Relaxed structures from a DFT study of acetylacetone (enol) adsorbed on amorphous Al2O3 with 7.2 OH per nm²

They can include metastable forms and reference structures, such as a clean host or a free molecule. Learned potentials proposed many of the starting structures, and made any amorphous part.

A slab (Al36C5H22O63), relaxed in r2SCAN+rVV10 with the first 52 atoms held:
126
Lattice="10.3634 0 0 -0.0736 10.699 0 0 0 33" pbc="T T F"
H 0.559 4.656 5
H 9.607 0.713 5.199
H 5.632 10.403 5.731
O 0.467 5.129 5.829
O 9.748 10.666 5.761
H 9.216 6.821 6.071
O 5.081 10.394 6.52
H 5.85 3.325 6.611
H 1.074 0.032 6.696
O 8.667 6.339 6.703
O 9.895 2.857 6.856
O 7.309 9.059 6.923
O 7.394 1.112 7.008
O 5.21 2.731 7.013
O 2.407 3.369 7.13
Al 9.449 4.684 7.081
Al 1.776 5.05 7.104
O 2.843 6.349 7.106
Al 8.641 10.293 7.097
O 1.708 0.529 7.281
Al 1.059 2.227 7.485
Al 5.694 1.061 7.626
O 7.882 4.029 7.639
O 9.609 8.793 7.656
Al 5.698 9.097 7.78
Al 8.473 2.212 7.85
Al 8.071 7.673 7.858
O 3.776 9.044 8.201
Al 3.864 3.176 8.336
O 0.419 4.942 8.326
O 9.387 0.712 8.424
Al 3.141 7.388 8.432
O 4.031 1.361 8.509
O 6.329 7.542 8.528
Al 2.936 10.63 8.5
O 5.972 10.427 8.972
Al 6.879 4.149 9.114
O 0.801 2.328 9.245
O 5.134 4.168 9.174
Al 10.305 8.272 9.16
O 1.593 7.613 9.329
O 9.011 7.104 9.36
O 7.605 2.534 9.503
O 2.728 4.054 9.619
Al 0.226 0.58 9.739
O 4.096 6.629 9.674
Al 0.954 4.024 9.782
O 1.936 10.629 9.955
O 7.274 5.504 10.122
Al 5.875 6.843 10.183
O 9.971 9.604 10.252
Al 4.009 4.947 10.604
Al 5.904 10.118 10.642
Al 8.888 5.944 10.721
O 10.037 4.543 10.947
Al 8.036 1.821 11.083
Al 1.987 7.257 11.077
O 9.754 1.317 11.217
O 6.383 8.444 11.201
O 4.4 10.528 11.496
O 6.889 0.573 11.579
O 2.476 5.64 11.567
O 5.229 5.977 11.615
O 0.258 7.411 11.643
O 4.536 3.55 11.742
Al 2.564 10.391 11.682
Al 10.104 9.115 11.897
O 2.74 8.526 12.051
O 7.702 3.128 12.203
O 2.32 1.427 12.335
O 8.593 5.939 12.538
O 0.894 10.218 12.528
Al 0.42 1.201 12.71
Al 3.514 2.592 12.824
Al 6.043 3.341 12.752
Al 9.568 4.356 12.812
Al 7.069 8.464 12.886
Al 5.369 0.232 13.029
O 8.817 8.643 12.97
O 0.264 2.918 13.324
Al 2.257 5.339 13.307
Al 5.137 6.131 13.315
Al 9.943 7 13.431
O 5.098 1.91 13.49
O 0.536 5.482 13.523
H 1.17 3.259 13.654
O 2.658 3.737 13.812
O 6.629 9.974 13.782
O 6.027 4.696 13.877
O 3.486 6.566 13.87
O 6.465 7.149 13.867
Al 2.84 8.327 13.917
O 3.895 9.978 13.897
O 9.466 0.892 13.96
O 0.973 8.037 14.141
O 8.638 4.128 14.418
Al 7.588 5.628 14.403
Al 8.073 10.626 14.618
Al 9.184 2.491 14.867
O 8.935 6.783 14.949
H 0.693 8.58 14.887
H 3.846 10.132 14.853
O 7.632 1.517 15.345
H 8.699 7.628 15.379
O 3.001 8.624 15.685
H 6.821 1.808 15.77
O 8.549 9.427 15.799
H 2.939 3.025 16.108
O 6.868 5.483 16.219
O 10.219 2.491 16.252
H 6.403 3.979 16.277
H 2.554 8.007 16.265
H 4.98 7.978 16.397
O 5.71 3.271 16.481
H 0.055 3.352 16.621
H 6.761 7.991 16.591
H 8.974 9.753 16.594
C 5.837 6.063 16.724
C 4.651 3.933 16.89
C 5.834 7.533 16.925
C 3.432 3.121 17.084
C 4.706 5.302 17.077
H 3.681 2.12 17.436
H 3.832 5.811 17.457
H 2.733 3.6 17.765
H 5.676 7.744 17.988

A slab (Al36C5H22O63), relaxed in r2SCAN+rVV10 with the first 52 atoms held:
126
Lattice="10.3634 0 0 -0.0736 10.699 0 0 0 33" pbc="T T F"
H 0.559 4.656 5
H 9.607 0.713 5.199
H 5.632 10.403 5.731
O 0.467 5.129 5.829
O 9.748 10.666 5.761
H 9.216 6.821 6.071
O 5.081 10.394 6.52
H 5.85 3.325 6.611
H 1.074 0.032 6.696
O 8.667 6.339 6.703
O 9.895 2.857 6.856
O 7.309 9.059 6.923
O 7.394 1.112 7.008
O 5.21 2.731 7.013
O 2.407 3.369 7.13
Al 9.449 4.684 7.081
Al 1.776 5.05 7.104
O 2.843 6.349 7.106
Al 8.641 10.293 7.097
O 1.708 0.529 7.281
Al 1.059 2.227 7.485
Al 5.694 1.061 7.626
O 7.882 4.029 7.639
O 9.609 8.793 7.656
Al 5.698 9.097 7.78
Al 8.473 2.212 7.85
Al 8.071 7.673 7.858
O 3.776 9.044 8.201
Al 3.864 3.176 8.336
O 0.419 4.942 8.326
O 9.387 0.712 8.424
Al 3.141 7.388 8.432
O 4.031 1.361 8.509
O 6.329 7.542 8.528
Al 2.936 10.63 8.5
O 5.972 10.427 8.972
Al 6.879 4.149 9.114
O 0.801 2.328 9.245
O 5.134 4.168 9.174
Al 10.305 8.272 9.16
O 1.593 7.613 9.329
O 9.011 7.104 9.36
O 7.605 2.534 9.503
O 2.728 4.054 9.619
Al 0.226 0.58 9.739
O 4.096 6.629 9.674
Al 0.954 4.024 9.782
O 1.936 10.629 9.955
O 7.274 5.504 10.122
Al 5.875 6.843 10.183
O 9.971 9.604 10.252
Al 4.009 4.947 10.604
Al 5.904 10.118 10.642
Al 8.888 5.944 10.721
O 10.037 4.543 10.947
Al 8.036 1.821 11.083
Al 1.987 7.257 11.077
O 9.754 1.317 11.217
O 6.383 8.444 11.201
O 4.4 10.528 11.496
O 6.889 0.572 11.58
O 2.476 5.64 11.567
O 5.229 5.977 11.615
O 0.258 7.41 11.643
O 4.536 3.55 11.743
Al 2.564 10.391 11.682
Al 10.104 9.115 11.897
O 2.74 8.526 12.051
O 7.702 3.128 12.203
O 2.321 1.427 12.335
O 8.593 5.939 12.538
O 0.894 10.218 12.528
Al 0.421 1.201 12.709
Al 3.514 2.592 12.825
Al 6.043 3.34 12.752
Al 9.568 4.356 12.812
Al 7.069 8.464 12.886
Al 5.369 0.232 13.029
O 8.817 8.643 12.97
O 0.264 2.918 13.324
Al 2.258 5.339 13.307
Al 5.138 6.131 13.315
Al 9.943 7 13.431
O 5.098 1.91 13.49
O 0.537 5.482 13.524
H 1.171 3.259 13.654
O 2.658 3.737 13.812
O 6.63 9.974 13.783
O 6.027 4.696 13.877
O 3.486 6.566 13.87
O 6.466 7.149 13.867
Al 2.84 8.327 13.917
O 3.896 9.977 13.897
O 9.467 0.892 13.96
O 0.973 8.037 14.141
O 8.639 4.128 14.418
Al 7.588 5.628 14.402
Al 8.074 10.625 14.618
Al 9.185 2.491 14.867
O 8.936 6.783 14.949
H 0.692 8.584 14.884
H 3.847 10.131 14.854
O 7.634 1.517 15.346
H 8.699 7.627 15.379
O 3.003 8.623 15.685
H 6.822 1.808 15.771
O 8.55 9.427 15.799
H 2.934 3.03 16.12
O 6.87 5.482 16.219
O 10.221 2.49 16.251
H 6.405 3.979 16.277
H 2.55 8.01 16.265
H 4.979 7.976 16.399
O 5.713 3.27 16.483
H 0.059 3.35 16.621
H 6.761 7.991 16.586
H 8.974 9.753 16.594
C 5.839 6.062 16.726
C 4.655 3.931 16.894
C 5.836 7.532 16.925
C 3.438 3.118 17.092
C 4.709 5.301 17.081
H 3.689 2.115 17.435
H 3.836 5.809 17.462
H 2.745 3.593 17.784
H 5.682 7.744 17.988

A slab (Al36C5H22O63), relaxed in r2SCAN+rVV10 with the first 52 atoms held:
126
Lattice="10.3634 0 0 -0.0736 10.699 0 0 0 33" pbc="T T F"
H 0.559 4.656 5
H 9.607 0.713 5.199
H 5.632 10.403 5.731
O 0.467 5.129 5.829
O 9.748 10.666 5.761
H 9.216 6.821 6.071
O 5.081 10.394 6.52
H 5.85 3.325 6.611
H 1.074 0.032 6.696
O 8.667 6.339 6.703
O 9.895 2.857 6.856
O 7.309 9.059 6.923
O 7.394 1.112 7.008
O 5.21 2.731 7.013
O 2.407 3.369 7.13
Al 9.449 4.684 7.081
Al 1.776 5.05 7.104
O 2.843 6.349 7.106
Al 8.641 10.293 7.097
O 1.708 0.529 7.281
Al 1.059 2.227 7.485
Al 5.694 1.061 7.626
O 7.882 4.029 7.639
O 9.609 8.793 7.656
Al 5.698 9.097 7.78
Al 8.473 2.212 7.85
Al 8.071 7.673 7.858
O 3.776 9.044 8.201
Al 3.864 3.176 8.336
O 0.419 4.942 8.326
O 9.387 0.712 8.424
Al 3.141 7.388 8.432
O 4.031 1.361 8.509
O 6.329 7.542 8.528
Al 2.936 10.63 8.5
O 5.972 10.427 8.972
Al 6.879 4.149 9.114
O 0.801 2.328 9.245
O 5.134 4.168 9.174
Al 10.305 8.272 9.16
O 1.593 7.613 9.329
O 9.011 7.104 9.36
O 7.605 2.534 9.503
O 2.728 4.054 9.619
Al 0.226 0.58 9.739
O 4.096 6.629 9.674
Al 0.954 4.024 9.782
O 1.936 10.629 9.955
O 7.274 5.504 10.122
Al 5.875 6.843 10.183
O 9.971 9.604 10.252
Al 4.009 4.947 10.604
Al 5.904 10.118 10.642
Al 8.888 5.944 10.721
O 10.037 4.543 10.947
Al 8.036 1.821 11.083
Al 1.987 7.257 11.077
O 9.754 1.317 11.217
O 6.383 8.444 11.201
O 4.4 10.527 11.496
O 6.889 0.572 11.58
O 2.476 5.64 11.567
O 5.229 5.977 11.615
O 0.258 7.41 11.643
O 4.536 3.549 11.743
Al 2.564 10.39 11.682
Al 10.104 9.114 11.897
O 2.739 8.526 12.051
O 7.702 3.128 12.203
O 2.321 1.426 12.335
O 8.592 5.939 12.538
O 0.894 10.217 12.528
Al 0.421 1.201 12.709
Al 3.514 2.592 12.824
Al 6.043 3.34 12.752
Al 9.568 4.355 12.812
Al 7.069 8.464 12.887
Al 5.369 0.232 13.029
O 8.817 8.643 12.97
O 0.264 2.918 13.323
Al 2.257 5.339 13.308
Al 5.137 6.131 13.315
Al 9.943 7 13.431
O 5.098 1.909 13.49
O 0.537 5.482 13.524
H 1.171 3.259 13.654
O 2.658 3.737 13.812
O 6.63 9.974 13.783
O 6.027 4.695 13.877
O 3.486 6.566 13.871
O 6.465 7.149 13.868
Al 2.84 8.327 13.918
O 3.896 9.977 13.898
O 9.467 0.892 13.96
O 0.972 8.037 14.142
O 8.638 4.127 14.418
Al 7.588 5.628 14.403
Al 8.075 10.625 14.619
Al 9.185 2.49 14.868
O 8.935 6.782 14.949
H 0.689 8.588 14.881
H 3.847 10.131 14.854
O 7.636 1.515 15.349
H 8.699 7.626 15.38
O 3.001 8.624 15.686
H 6.824 1.806 15.774
O 8.551 9.425 15.798
H 2.94 3.019 16.121
O 6.869 5.481 16.218
O 10.224 2.491 16.25
H 6.408 3.975 16.277
H 2.544 8.015 16.265
H 4.972 7.971 16.404
O 5.717 3.266 16.484
H 0.066 3.351 16.615
H 6.755 7.989 16.581
H 8.971 9.752 16.596
C 5.837 6.059 16.726
C 4.657 3.925 16.896
C 5.832 7.529 16.924
C 3.442 3.11 17.094
C 4.709 5.295 17.082
H 3.694 2.108 17.438
H 3.835 5.802 17.463
H 2.747 3.584 17.784
H 5.684 7.74 17.988

A slab (Al36C5H22O63), relaxed in r2SCAN+rVV10 with the first 52 atoms held:
126
Lattice="10.3634 0 0 -0.0736 10.699 0 0 0 33" pbc="T T F"
H 0.559 4.656 5
H 9.607 0.713 5.199
H 5.632 10.403 5.731
O 0.467 5.129 5.829
O 9.748 10.666 5.761
H 9.216 6.821 6.071
O 5.081 10.394 6.52
H 5.85 3.325 6.611
H 1.074 0.032 6.696
O 8.667 6.339 6.703
O 9.895 2.857 6.856
O 7.309 9.059 6.923
O 7.394 1.112 7.008
O 5.21 2.731 7.013
O 2.407 3.369 7.13
Al 9.449 4.684 7.081
Al 1.776 5.05 7.104
O 2.843 6.349 7.106
Al 8.641 10.293 7.097
O 1.708 0.529 7.281
Al 1.059 2.227 7.485
Al 5.694 1.061 7.626
O 7.882 4.029 7.639
O 9.609 8.793 7.656
Al 5.698 9.097 7.78
Al 8.473 2.212 7.85
Al 8.071 7.673 7.858
O 3.776 9.044 8.201
Al 3.864 3.176 8.336
O 0.419 4.942 8.326
O 9.387 0.712 8.424
Al 3.141 7.388 8.432
O 4.031 1.361 8.509
O 6.329 7.542 8.528
Al 2.936 10.63 8.5
O 5.972 10.427 8.972
Al 6.879 4.149 9.114
O 0.801 2.328 9.245
O 5.134 4.168 9.174
Al 10.305 8.272 9.16
O 1.593 7.613 9.329
O 9.011 7.104 9.36
O 7.605 2.534 9.503
O 2.728 4.054 9.619
Al 0.226 0.58 9.739
O 4.096 6.629 9.674
Al 0.954 4.024 9.782
O 1.936 10.629 9.955
O 7.274 5.504 10.122
Al 5.875 6.843 10.183
O 9.971 9.604 10.252
Al 4.009 4.947 10.604
Al 5.903 10.117 10.643
Al 8.886 5.943 10.72
O 10.04 4.545 10.948
Al 8.038 1.818 11.081
Al 1.99 7.263 11.079
O 9.754 1.318 11.22
O 6.378 8.441 11.204
O 4.398 10.525 11.495
O 6.894 0.568 11.577
O 2.479 5.645 11.567
O 5.241 5.961 11.616
O 4.522 3.547 11.734
O 0.269 7.423 11.652
Al 2.559 10.395 11.686
Al 10.1 9.123 11.898
O 2.746 8.529 12.055
O 7.697 3.133 12.191
O 2.315 1.429 12.336
O 8.599 5.949 12.533
O 0.889 10.223 12.532
Al 0.413 1.204 12.718
Al 6.036 3.329 12.716
Al 3.507 2.593 12.831
Al 9.574 4.369 12.815
Al 7.071 8.462 12.887
Al 5.36 0.227 13.03
O 8.816 8.642 12.968
O 0.26 2.922 13.334
Al 2.256 5.341 13.307
Al 5.139 6.122 13.314
Al 9.949 7.01 13.429
O 5.101 1.909 13.466
O 0.536 5.486 13.524
H 1.17 3.262 13.663
O 2.654 3.741 13.812
O 6.62 9.97 13.785
O 6.005 4.66 13.896
O 3.496 6.556 13.869
O 6.47 7.134 13.858
Al 2.856 8.323 13.919
O 3.881 9.99 13.903
O 9.445 0.905 13.968
O 0.997 8.032 14.147
O 8.637 4.145 14.412
Al 7.594 5.641 14.436
Al 8.047 10.649 14.632
Al 9.174 2.51 14.87
H 3.858 10.128 14.863
O 8.946 6.803 14.956
H 0.773 8.444 14.989
O 7.601 1.556 15.332
H 5.688 3.898 15.438
H 8.694 7.651 15.371
O 3.049 8.58 15.689
H 6.821 1.846 15.811
O 8.503 9.458 15.825
O 5.191 3.308 16.07
O 6.81 5.524 16.155
O 10.202 2.496 16.261
H 2.776 7.856 16.252
H 5.17 8.037 16.462
H 9.038 9.775 16.555
H 2.618 3.066 16.7
H 10.328 3.339 16.696
C 5.869 6.078 16.794
C 4.484 4.019 16.925
H 6.899 7.958 16.877
C 5.92 7.536 17.091
C 4.744 5.334 17.239
C 3.345 3.261 17.496
H 3.689 2.287 17.85
H 4.039 5.834 17.889
H 5.63 7.729 18.126
H 2.862 3.798 18.308

A slab (Al36C5H22O63), relaxed in r2SCAN+rVV10 with the first 52 atoms held:
126
Lattice="10.3634 0 0 -0.0736 10.699 0 0 0 33" pbc="T T F"
H 0.559 4.656 5
H 9.607 0.713 5.199
H 5.632 10.403 5.731
O 0.467 5.129 5.829
O 9.748 10.666 5.761
H 9.216 6.821 6.071
O 5.081 10.394 6.52
H 5.85 3.325 6.611
H 1.074 0.032 6.696
O 8.667 6.339 6.703
O 9.895 2.857 6.856
O 7.309 9.059 6.923
O 7.394 1.112 7.008
O 5.21 2.731 7.013
O 2.407 3.369 7.13
Al 9.449 4.684 7.081
Al 1.776 5.05 7.104
O 2.843 6.349 7.106
Al 8.641 10.293 7.097
O 1.708 0.529 7.281
Al 1.059 2.227 7.485
Al 5.694 1.061 7.626
O 7.882 4.029 7.639
O 9.609 8.793 7.656
Al 5.698 9.097 7.78
Al 8.473 2.212 7.85
Al 8.071 7.673 7.858
O 3.776 9.044 8.201
Al 3.864 3.176 8.336
O 0.419 4.942 8.326
O 9.387 0.712 8.424
Al 3.141 7.388 8.432
O 4.031 1.361 8.509
O 6.329 7.542 8.528
Al 2.936 10.63 8.5
O 5.972 10.427 8.972
Al 6.879 4.149 9.114
O 0.801 2.328 9.245
O 5.134 4.168 9.174
Al 10.305 8.272 9.16
O 1.593 7.613 9.329
O 9.011 7.104 9.36
O 7.605 2.534 9.503
O 2.728 4.054 9.619
Al 0.226 0.58 9.739
O 4.096 6.629 9.674
Al 0.954 4.024 9.782
O 1.936 10.629 9.955
O 7.274 5.504 10.122
Al 5.875 6.843 10.183
O 9.971 9.604 10.252
Al 4.009 4.947 10.604
Al 5.885 10.122 10.642
Al 8.892 5.932 10.702
O 10.053 4.54 10.955
Al 8.016 1.816 11.089
Al 1.986 7.268 11.078
O 9.746 1.328 11.215
O 6.368 8.451 11.198
O 4.384 10.537 11.499
O 6.886 0.554 11.577
O 2.47 5.649 11.557
O 5.233 5.971 11.621
O 0.267 7.423 11.664
Al 2.548 10.394 11.687
O 4.517 3.565 11.768
Al 10.086 9.124 11.896
O 2.733 8.532 12.055
O 7.638 3.12 12.184
O 2.302 1.424 12.329
O 8.607 5.921 12.511
O 0.878 10.216 12.532
Al 0.394 1.194 12.721
Al 3.489 2.587 12.826
Al 6.014 3.329 12.786
Al 9.663 4.352 12.813
Al 7.059 8.511 12.883
Al 5.337 0.234 13.041
O 8.81 8.603 12.954
Al 2.258 5.357 13.296
Al 5.13 6.135 13.328
O 0.29 2.902 13.375
O 5.064 1.909 13.501
O 0.54 5.506 13.526
Al 9.953 7.036 13.454
H 1.237 3.247 13.679
O 2.615 3.742 13.781
O 6.484 7.146 13.814
O 6.609 10 13.796
O 9.405 0.898 13.931
O 6.05 4.712 13.913
O 3.489 6.566 13.861
Al 2.841 8.324 13.918
O 3.874 9.975 13.902
Al 7.642 5.625 14.098
O 0.988 8.032 14.18
O 8.652 4.136 14.35
Al 8.014 10.692 14.684
Al 9.174 2.504 14.858
O 8.855 6.744 14.944
H 3.881 10.035 14.873
H 0.91 8.195 15.129
H 8.557 7.593 15.331
O 7.636 1.589 15.4
O 2.977 8.545 15.704
O 8.418 9.419 15.801
H 6.881 1.952 15.929
H 2.119 5.867 16.141
O 10.256 2.521 16.215
H 3.412 7.849 16.197
H 5.342 0.179 16.399
H 5.133 4.19 16.528
H 1.175 4.374 16.481
O 4.387 4.881 16.548
H 8.985 9.627 16.545
O 5.647 2.731 16.669
C 3.283 4.186 16.715
C 4.544 2.12 16.83
C 2.033 4.98 16.771
H 3.614 0.158 16.864
H 2.379 2.28 16.941
C 3.316 2.812 16.859
C 4.578 0.637 17.032
H 9.879 2.471 17.093
H 1.881 5.332 17.797
H 4.877 0.433 18.065
